Relaxed structures from a DFT study of these cases:
- the (10-15) surface of Ru (P63/mmc)
- the (0001) surface of Ru (P63/mmc)

They can include metastable forms and reference structures, such as a clean host or a free molecule. Learned potentials proposed many of the starting structures, and made any amorphous part.

A slab (Ru7), relaxed in rev-vdW-DF2 with the first atom held:
7
Lattice="2.7106 0 0 -1.3553 2.3475 0 0 0 26" pbc="T T F"
Ru 0 1.565 12.414
Ru 1.355 0.781 6.068
Ru 0 1.564 8.126
Ru 1.355 0.782 10.266
Ru 1.355 0.782 14.562
Ru 0 1.564 16.702
Ru 1.356 0.782 18.76

A slab (Ru32), relaxed in rev-vdW-DF2 with the first 6 atoms held:
32
Lattice="2.7106 0 0 -1.3553 12.4918 0 0 0 26" pbc="T T F"
Ru 1.355 4.718 11.491
Ru 0 10.596 11.624
Ru 0 2.512 12.294
Ru 1.355 8.391 12.428
Ru 1.355 0.307 13.098
Ru 0 6.185 13.231
Ru 1.355 1.013 6.148
Ru 0.001 5.413 6.786
Ru 1.356 11.395 6.881
Ru 1.355 3.304 7.477
Ru 0 9.157 7.671
Ru 0 1.047 8.295
Ru 1.355 6.96 8.373
Ru 0 11.331 9.081
Ru 0 4.71 9.208
Ru 1.355 9.123 9.874
Ru 1.355 2.522 10.008
Ru 0 6.921 10.668
Ru 0 0.309 10.824
Ru 1.355 10.594 13.897
Ru 1.355 3.982 14.054
Ru 0 8.381 14.714
Ru 0 1.78 14.848
Ru 1.355 6.192 15.514
Ru 0 12.063 15.641
Ru 0 3.943 16.349
Ru 1.355 9.856 16.427
Ru 1.355 1.746 17.052
Ru 0 7.598 17.245
Ru 1.355 11.999 17.841
Ru 1.356 5.491 17.936
Ru 0 9.888 18.573

A slab (Ru32), relaxed in rev-vdW-DF2 with the first 8 atoms held:
32
Lattice="2.7106 0 0 -1.3553 12.4918 0 0 0 26" pbc="T T F"
Ru 0 6.924 10.821
Ru 0 0.31 10.955
Ru 1.355 4.718 11.624
Ru 0 10.596 11.758
Ru 0 2.512 12.428
Ru 1.355 8.391 12.562
Ru 1.355 0.307 13.231
Ru 0 6.185 13.365
Ru 1.355 7.612 6.125
Ru 1.355 1.006 6.263
Ru 0 5.508 6.889
Ru 1.355 11.395 7.012
Ru 1.355 3.271 7.605
Ru 0 9.162 7.708
Ru 0 1.058 8.416
Ru 1.355 6.917 8.546
Ru 0 11.332 9.224
Ru 0 4.719 9.341
Ru 1.355 9.133 9.995
Ru 1.355 2.522 10.138
Ru 1.355 10.587 14.048
Ru 1.355 3.976 14.191
Ru 0 8.39 14.845
Ru 0 1.777 14.962
Ru 1.355 6.192 15.639
Ru 0 12.051 15.771
Ru 0 3.946 16.478
Ru 1.355 9.837 16.58
Ru 1.355 1.714 17.174
Ru 0 7.601 17.297
Ru 1.355 12.103 17.923
Ru 1.355 5.496 18.061
